Relaxed surfaces of HfZr3N2 (Amm2)

Miller indices refer to the conventional cell with roughly a = 3.3 Å, b = 7.6 Å, c = 7.6 Å. A slab's termination, or an adsorbate's site, needn't be the most stable one. Unless it was free, the lattice is the bulk crystal's, which may come from another functional.

A (111) slab (5 Hf, 10 N and 15 Zr atoms), relaxed in r2SCAN+rVV10 with the first 10 atoms held:
30
Lattice="5.3801 0 0 -0.0477 6.3025 0 0 0 27.8706" pbc="T T F"
Zr 3.804 0.353 11.962
Zr 4.275 3.502 11.963
Zr 1.108 1.631 13.106
Hf 1.582 4.783 13.105
N 2.69 0.248 13.949
N 0.015 3.433 13.929
Zr 3.804 2.063 14.765
Zr 4.275 5.213 14.766
Hf 1.63 0.191 15.907
Zr 1.108 3.341 15.908
Zr 1.006 4.319 7.736
Hf 1.622 1.194 7.767
N 2.65 3.053 8.306
N -0.046 6.234 8.286
Zr 4.37 1.837 9.104
Zr 3.651 4.994 9.103
Hf 1.609 2.99 10.361
Zr 1.031 6.129 10.352
N -0.003 1.71 11.126
N 2.662 4.829 11.147
N 0.032 5.157 16.733
N 2.677 1.97 16.751
Zr 4.344 0.701 17.526
Zr 3.778 3.855 17.52
Hf 1.72 1.846 18.749
Zr 1.015 5.003 18.766
N 0.076 0.635 19.583
N 2.676 3.73 19.575
Zr 4.359 2.514 20.137
Zr 3.745 5.664 20.132

A (013) slab (5 Hf, 10 N and 15 Zr atoms), relaxed in r2SCAN+rVV10 with the first 10 atoms held:
30
Lattice="3.283 0 0 0 12.0728 0 0 0 26.2426" pbc="T T F"
N 0 12.066 11.044
Hf 0 4.111 11.327
Zr 1.642 10.593 11.55
N 1.642 8.455 12.295
Zr 1.642 6.295 12.971
Zr 0 0.702 13.19
N 0 4.81 13.441
Hf 0 8.928 13.724
Zr 1.642 3.337 13.948
N 1.642 1.199 14.692
N 1.642 10.821 8.071
Zr 1.642 8.789 8.37
Zr 0 3.056 8.537
N 0 7.352 8.548
Hf 0 11.741 8.837
Zr 1.642 5.797 9.072
N 1.642 3.648 9.859
Zr 1.642 1.55 10.725
Zr 0 7.877 10.841
Zr 1.642 11.122 15.489
Zr 0 5.398 15.635
N 0 9.617 15.838
Hf 0 1.743 16.092
Zr 1.642 8.069 16.271
N 1.642 5.936 17.165
Zr 1.642 3.732 17.929
Zr 0 9.958 18.021
N 0 2.132 18.35
Hf 0 6.471 18.416
Zr 1.642 0.693 18.501

A (031) slab (5 Hf, 10 N and 15 Zr atoms), relaxed in r2SCAN+rVV10 with the first 10 atoms held:
30
Lattice="3.283 0 0 0 11.9874 0 0 0 26.3629" pbc="T T F"
N 1.642 10.802 11.139
Zr 1.642 6.681 11.397
Hf 0 0.241 11.619
N 0 2.352 12.329
Zr 0 4.494 13.05
Zr 1.642 10.046 13.273
N 1.642 5.994 13.554
Zr 1.642 1.873 13.811
Hf 0 7.421 14.034
N 0 9.531 14.744
N 0 0.073 8.025
Zr 0 2.08 8.385
N 1.642 3.55 8.604
Zr 1.642 7.726 8.58
Zr 1.642 11.156 8.851
Hf 0 5.026 9.14
N 0 7.155 9.898
Zr 0 9.254 10.77
Zr 1.642 2.929 10.891
Zr 0 11.665 15.597
Zr 1.642 5.358 15.748
N 1.642 1.194 15.966
Zr 1.642 8.966 16.187
Hf 0 2.704 16.369
N 0 4.808 17.229
Zr 0 6.988 18.044
Zr 1.642 0.815 18.142
Zr 1.642 4.247 18.541
N 1.642 8.633 18.506
Hf 0 10.018 18.587

A (120) slab (10 Hf, 20 N and 30 Zr atoms), relaxed in r2SCAN+rVV10 with the first 18 atoms held:
60
Lattice="6.3027 0 0 2.8009 12.1091 0 0 0 27.4508" pbc="T T F"
Zr 2.794 2.64 11.465
Zr 7.346 8.695 11.465
N 5.993 4.928 12.48
N 4.242 10.983 12.48
Zr 4.683 1.22 13.495
Zr 2.932 7.275 13.495
Zr 1.537 0.782 13.725
N 2.895 2.588 13.725
Hf 4.233 4.368 13.725
Zr 6.089 6.836 13.725
N 7.447 8.643 13.725
Hf 2.482 10.423 13.725
Zr 1.084 3.926 13.955
Zr 5.636 9.98 13.955
N 6.034 0.16 14.97
N 4.283 6.214 14.97
Zr 2.973 2.506 15.985
Zr 7.525 8.561 15.985
N 3.085 2.386 7.986
Zr 6.32 4.702 8.606
N 4.593 6.031 8.611
Zr 4.594 10.681 8.62
N 2.9 12.065 8.596
Hf 1.344 1.752 8.832
Zr 3.188 4.296 8.771
Zr 7.783 10.323 8.835
Zr 4.591 1.293 8.9
Hf 5.866 7.794 8.9
Zr 2.804 7.42 9
N 1.412 3.637 9.972
N 5.966 9.686 9.997
Zr 4.653 5.975 11.028
Zr 2.897 12 11.01
N 4.59 1.314 11.165
Hf 5.934 3.063 11.209
Zr 1.499 5.551 11.213
N 2.839 7.357 11.224
Hf 4.197 9.11 11.237
Zr 6.047 11.612 11.188
Zr 4.368 8.14 16.216
N 5.745 9.924 16.229
Hf 7.066 11.702 16.232
Zr 6.137 2.08 16.25
N 1.197 3.858 16.281
Hf 2.518 5.64 16.252
Zr 5.664 5.242 16.441
Zr 3.907 11.27 16.42
N 4.328 1.469 17.478
N 2.568 7.524 17.454
Zr 1.189 3.855 18.548
Zr 5.763 9.848 18.455
Hf 2.58 0.839 18.63
Hf 7.083 6.915 18.577
Zr 2.686 9.455 18.584
Zr 4.412 3.391 18.667
Zr 5.742 0.427 18.849
Zr 3.952 6.552 18.828
N 3.999 11.272 18.837
N 5.706 5.224 18.857
N 2.634 2.689 19.469

A (102) slab (10 Hf, 20 N and 30 Zr atoms), relaxed in r2SCAN+rVV10 with the first 18 atoms held:
60
Lattice="6.3027 0 0 -2.9639 12.1551 0 0 0 27.4037" pbc="T T F"
Zr 0.365 0.278 11.461
Zr 2.034 6.356 11.461
N 3.433 2.617 12.461
N -1.2 8.695 12.461
Hf 0.178 4.941 13.484
Hf 1.848 11.018 13.484
N 0.269 0.205 13.738
Zr 5.221 2.022 13.714
Zr 3.332 4.499 13.714
N 1.938 6.282 13.738
Zr 0.588 8.099 13.714
Zr -1.301 10.576 13.714
Zr 2.075 1.582 13.942
Zr 3.744 7.659 13.942
N 5.143 3.921 14.942
N 0.51 9.999 14.942
Hf 0.219 0.167 15.965
Hf 1.889 6.245 15.965
N 0.016 0.033 7.974
N 4.818 3.623 8.621
N 0.111 9.699 8.624
Zr -0.048 1.934 8.744
Hf 3.119 2.336 8.661
Hf -1.561 8.349 8.67
Zr 1.551 7.983 8.84
Zr -1.167 11.527 8.779
Zr 3.494 5.422 8.872
Zr 1.916 11.065 8.924
Zr 0.269 5.075 9.018
N 1.712 1.292 9.95
N 3.376 7.36 9.978
Hf 4.762 3.624 11.026
Hf 0.131 9.675 11.011
Zr 3.512 0.693 11.217
Zr 1.618 3.194 11.218
N 0.245 4.983 11.245
Zr -1.133 6.767 11.244
Zr 3.285 9.281 11.198
N 1.909 11.068 11.191
Zr 0.633 3.32 16.237
Zr -1.247 5.827 16.19
N 3.64 7.589 16.22
Zr 2.304 9.41 16.211
Zr 0.411 11.897 16.223
N 1.965 1.492 16.284
Zr 3.795 2.927 16.419
Zr -0.834 8.974 16.397
N 0.563 5.25 17.429
N 2.234 11.325 17.459
Hf 3.646 7.542 18.394
Hf 2.011 1.533 18.487
Zr 2.37 4.616 18.592
Zr 0.424 7.17 18.556
Zr 5.089 1.068 18.653
Zr -2.322 10.67 18.674
N 3.76 2.861 18.843
Zr -0.816 4.25 18.79
N -0.947 8.929 18.818
Zr 0.815 10.256 18.807
N 0.588 0.429 19.446

A (113) slab (6 Hf, 12 N and 18 Zr atoms), relaxed in r2SCAN+rVV10 with the first 12 atoms held:
36
Lattice="6.3027 0 0 -2.9231 7.787 0 0 0 25.8278" pbc="T T F"
Zr 3.47 5.6 11.372
Zr 0.324 5.256 11.728
N 0.013 0.005 11.931
N 4.821 3.886 11.974
Hf 3.061 2.533 12.16
Zr -0.088 2.188 12.519
Zr -1.123 7.626 13.308
Zr 2.034 7.282 13.664
N 1.723 2.031 13.867
N 0.228 5.912 13.91
Hf -1.532 4.559 14.096
Zr 1.622 4.214 14.455
Zr 0.164 1.745 7.567
Zr 3.179 1.073 7.959
N -1.514 7.601 8.038
N 0.062 3.708 8.204
Hf 2.993 6.475 8.402
Zr -0.188 5.861 8.667
Zr 1.78 3.568 9.469
Zr 4.918 3.216 9.79
N 3.128 1.842 10.018
N 1.649 5.769 9.953
Hf 1.313 0.509 10.256
Zr 4.468 0.146 10.619
Zr 3.545 1.886 15.208
Zr 0.416 1.515 15.576
N 3.463 4.053 15.844
N 4.842 0.168 15.868
Hf 0.166 6.6 16.021
Zr 3.317 6.242 16.357
Zr -1.022 3.95 17.161
Zr 2.118 3.342 17.458
N -1.243 6.108 17.605
N 0.259 2.181 17.834
Hf 4.832 0.959 17.858
Zr 1.555 0.265 18.273

A (133) slab (7 Hf, 14 N and 21 Zr atoms), relaxed in r2SCAN+rVV10 with the first 18 atoms held:
42
Lattice="5.3801 0 0 -0.0477 11.2227 0 0 0 24.7951" pbc="T T F"
Zr 4.275 1.967 10.649
Zr 3.756 7.579 10.648
N 0.015 0.007 10.813
N 2.642 5.6 10.847
Hf 1.582 3.647 10.999
Zr 1.06 9.257 11
Zr 4.275 4.848 12.223
Zr 3.756 10.46 12.221
N 0.015 2.888 12.386
N 2.642 8.481 12.421
Zr 1.108 0.916 12.574
Hf 1.582 6.528 12.572
Zr 3.804 2.119 13.795
Zr 4.275 7.729 13.797
N 2.69 0.139 13.995
N 0.015 5.77 13.96
Zr 1.108 3.797 14.147
Hf 1.582 9.409 14.146
Zr 3.763 1.709 7.623
Zr 4.257 7.33 7.591
Zr 1.03 3.77 7.832
N 5.308 5.545 7.83
Hf 1.541 9.401 7.86
N 2.622 11.148 7.85
Zr 3.749 4.652 9.117
N -0.003 8.339 9.134
Zr 4.217 10.271 9.13
N 2.613 2.712 9.168
Hf 1.493 0.833 9.411
Zr 1.15 6.431 9.396
Zr 3.903 4.935 15.403
Zr 4.169 10.543 15.418
N -0.017 8.662 15.647
Hf 1.624 1.108 15.666
N 2.723 3.027 15.68
Zr 1.114 6.729 15.671
N 0.094 0.233 16.942
Zr 4.352 1.987 16.989
N 2.66 5.8 16.97
Zr 3.777 7.58 16.977
Hf 1.593 4.042 17.145
Zr 1.113 9.675 17.182

A (131) slab (6 Hf, 12 N and 18 Zr atoms), relaxed in r2SCAN+rVV10 with the first 12 atoms held:
36
Lattice="6.3027 0 0 2.8416 7.7511 0 0 0 25.8777" pbc="T T F"
Hf 4.233 5.736 11.39
Zr 7.387 5.392 11.75
N 1.441 0.134 11.976
N 2.895 4.051 11.962
Zr 4.683 2.682 12.184
Zr 1.537 2.34 12.542
Hf 5.984 0.003 13.335
Zr 5.677 7.409 13.695
N 6.034 2.151 13.921
N 7.488 6.069 13.907
Zr 2.973 4.699 14.129
Zr 6.129 4.358 14.487
Hf 1.225 1.917 7.604
Zr 4.539 1.232 7.95
N 0.024 0.016 8.009
N 7.595 3.858 8.214
Zr 4.689 6.591 8.373
Zr 7.865 6.005 8.679
Hf 5.925 3.716 9.504
Zr 2.796 3.371 9.804
N 4.586 2.012 9.999
N 6.028 5.876 9.99
Zr 6.431 0.662 10.267
Zr 3.279 0.304 10.628
Hf 4.233 2.039 15.244
Zr 1.072 1.658 15.618
N 2.95 0.357 15.873
N 4.295 4.17 15.902
Zr 7.568 6.737 16.076
Zr 4.436 6.376 16.39
Hf 2.494 4.073 17.159
Zr 5.651 3.469 17.525
N 2.722 6.158 17.667
N 1.197 2.358 17.847
Zr 2.98 1.125 17.928
Zr 6.283 0.387 18.32

A (122) slab (5 Hf, 10 N and 15 Zr atoms), relaxed in r2SCAN+rVV10 with the first 12 atoms held:
30
Lattice="5.3801 0 0 -0.0477 8.4886 0 0 0 24.7463" pbc="T T F"
Hf 1.582 1.012 10.62
N 2.642 2.959 10.833
Zr 3.756 4.941 11.004
Zr 1.06 6.525 11.661
N 0.015 0.01 11.843
Zr 4.275 1.966 12.046
Hf 1.582 3.551 12.701
N 2.642 5.499 12.914
Zr 3.756 7.481 13.085
Zr 1.108 0.576 13.742
N 0.015 2.549 13.924
Zr 4.275 4.505 14.127
Zr 1.078 1.58 7.641
N 5.26 3.319 7.832
Zr 4.309 5.216 7.914
N 2.617 0.427 8.687
Hf 1.589 7.044 8.668
Zr 3.737 2.34 9.007
Zr 1.134 3.967 9.56
N -0.023 5.931 9.672
Zr 4.268 7.926 9.873
Hf 1.611 6.08 14.873
N 2.651 8.057 15.083
Zr 3.886 1.537 15.188
Zr 1.099 3.181 15.739
N -0.022 5.074 16.067
Zr 4.319 6.952 16.128
Hf 1.649 0.305 16.772
N 2.615 2.155 16.917
Zr 3.831 3.887 17.114

A (211) slab (7 Hf, 14 N and 21 Zr atoms), relaxed in r2SCAN+rVV10 with the first 16 atoms held:
42
Lattice="5.3801 0 0 -0.0955 11.2494 0 0 0 26.1359" pbc="T T F"
N 0.015 0.973 11.102
Zr 1.06 5.536 11.426
Zr 3.708 10.687 11.57
N 2.642 3.987 11.898
Hf 1.535 8.589 12.21
Zr 4.275 2.487 12.356
N -0.033 7.076 12.672
Zr 1.108 0.39 12.996
Zr 3.756 5.541 13.14
N 2.594 10.091 13.468
Hf 1.582 3.443 13.78
Zr 4.228 8.591 13.926
N 0.015 1.931 14.242
Zr 1.06 6.494 14.566
Zr 3.804 0.395 14.71
N 2.642 4.945 15.038
Hf 1.548 1.395 7.721
N 5.317 0.188 8.043
Zr 1.014 4.412 8.461
Zr 3.829 9.931 8.455
N 2.605 3 8.723
Hf 1.423 7.58 9.23
Zr 4.278 1.636 9.268
N -0.046 6.037 9.493
Zr 1.029 10.657 9.871
Zr 3.669 4.627 9.977
N 2.64 9.105 10.21
Hf 1.563 2.471 10.699
Zr 4.254 7.637 10.749
Zr 4.25 3.458 15.444
Hf 1.563 9.539 15.372
N 0.014 8.076 15.955
Zr 1.017 1.302 16.159
Zr 3.786 6.51 16.274
N 2.57 11.132 16.62
Hf 1.578 4.278 16.837
Zr 4.1 9.617 16.946
N 5.347 2.919 17.434
Zr 3.739 1.517 17.678
Zr 1.2 7.231 17.684
N 2.543 5.683 18.084
Zr 4.232 4.553 18.446

A (120) slab (10 Hf, 20 N and 30 Zr atoms), relaxed in r2SCAN+rVV10:
60
Lattice="7.5747 0 0 0 10.0756 0 0 0 27.4508" pbc="T T F"
N 3.74 9.034 8
Zr 3.789 2.797 8.611
N 3.823 4.933 8.589
Zr 7.564 7.789 8.639
N 0.024 10.026 8.613
Zr 1.579 5.024 8.848
Hf 2.21 10.074 8.849
Zr 5.36 10.053 8.808
Hf 5.993 5.036 8.885
Zr 3.794 7.178 8.926
Zr 0.009 2.215 9
N 3.765 1.045 9.986
N 7.551 6.094 10.004
Zr 3.786 4.907 11.012
Zr 7.572 9.927 11.03
N 0.022 2.14 11.215
Hf 2.238 2.128 11.221
Zr 5.343 2.127 11.218
Zr 1.562 7.173 11.212
N 3.805 7.208 11.192
Hf 6.014 7.171 11.221
Zr 0.003 4.388 11.463
Zr 3.792 9.439 11.526
N 3.755 3.201 12.485
N 7.542 8.243 12.505
Zr 0.002 2.016 13.499
Zr 3.79 7.061 13.502
N 0.022 4.265 13.733
Hf 2.253 4.282 13.715
Zr 5.336 4.28 13.714
Zr 1.548 9.316 13.737
N 3.81 9.331 13.718
Hf 6.04 9.314 13.736
Zr 0.002 6.535 13.949
Zr 3.789 1.505 13.952
N 3.755 5.353 14.946
N 7.542 0.319 14.966
Zr 0.005 4.157 15.925
Zr 3.79 9.208 15.987
Zr 1.556 1.393 16.233
N 3.809 1.38 16.236
Hf 6.025 1.392 16.23
Hf 2.226 6.425 16.23
Zr 5.35 6.423 16.238
N 0.018 6.388 16.258
Zr 3.785 3.669 16.42
Zr 7.573 8.689 16.439
N 3.763 7.502 17.447
N 7.553 2.475 17.465
Zr 3.796 1.305 18.451
Zr 0.007 6.418 18.525
Zr 1.572 3.542 18.643
Hf 5.997 3.522 18.602
Hf 2.205 8.56 18.566
Zr 5.366 8.572 18.603
Zr 0.002 0.723 18.84
N 3.811 3.57 18.838
Zr 3.777 5.806 18.812
N 0.036 8.663 18.862
N 7.528 4.562 19.45

A (120) slab (5 Hf, 10 N and 15 Zr atoms), relaxed in r2SCAN+rVV10 with the first 12 atoms held:
30
Lattice="6.3027 0 0 1.7509 6.0546 0 0 0 26.4358" pbc="T T F"
N 3.192 2.357 11.465
Zr 0.088 0.069 12.48
Hf 3.242 0.511 12.71
Zr 1.386 2.979 12.71
N 6.331 4.786 12.71
Zr 4.543 3.418 12.94
N 1.482 1.071 13.955
Zr 6.431 4.838 14.97
Zr 5.979 1.694 15.201
N 4.62 3.5 15.201
Hf 3.283 5.28 15.201
Zr 2.833 2.132 15.431
N 1.73 1.35 7.592
Zr 3.52 2.636 7.596
Zr 4.771 5.574 7.823
Hf 6.673 3.029 7.853
Zr 8.003 6.025 7.99
N 4.893 3.648 8.98
Zr 1.813 1.362 10.006
N 6.277 0.003 10.21
Hf 4.961 1.789 10.205
Zr 3.098 4.272 10.202
Zr 6.246 4.697 10.438
N 7.802 5.844 16.452
Zr 4.677 3.519 17.516
Zr 4.243 0.406 17.634
Hf 1.593 3.976 17.592
Zr 1.124 0.848 17.82
N 2.841 2.17 17.817
N 6.169 4.575 18.483
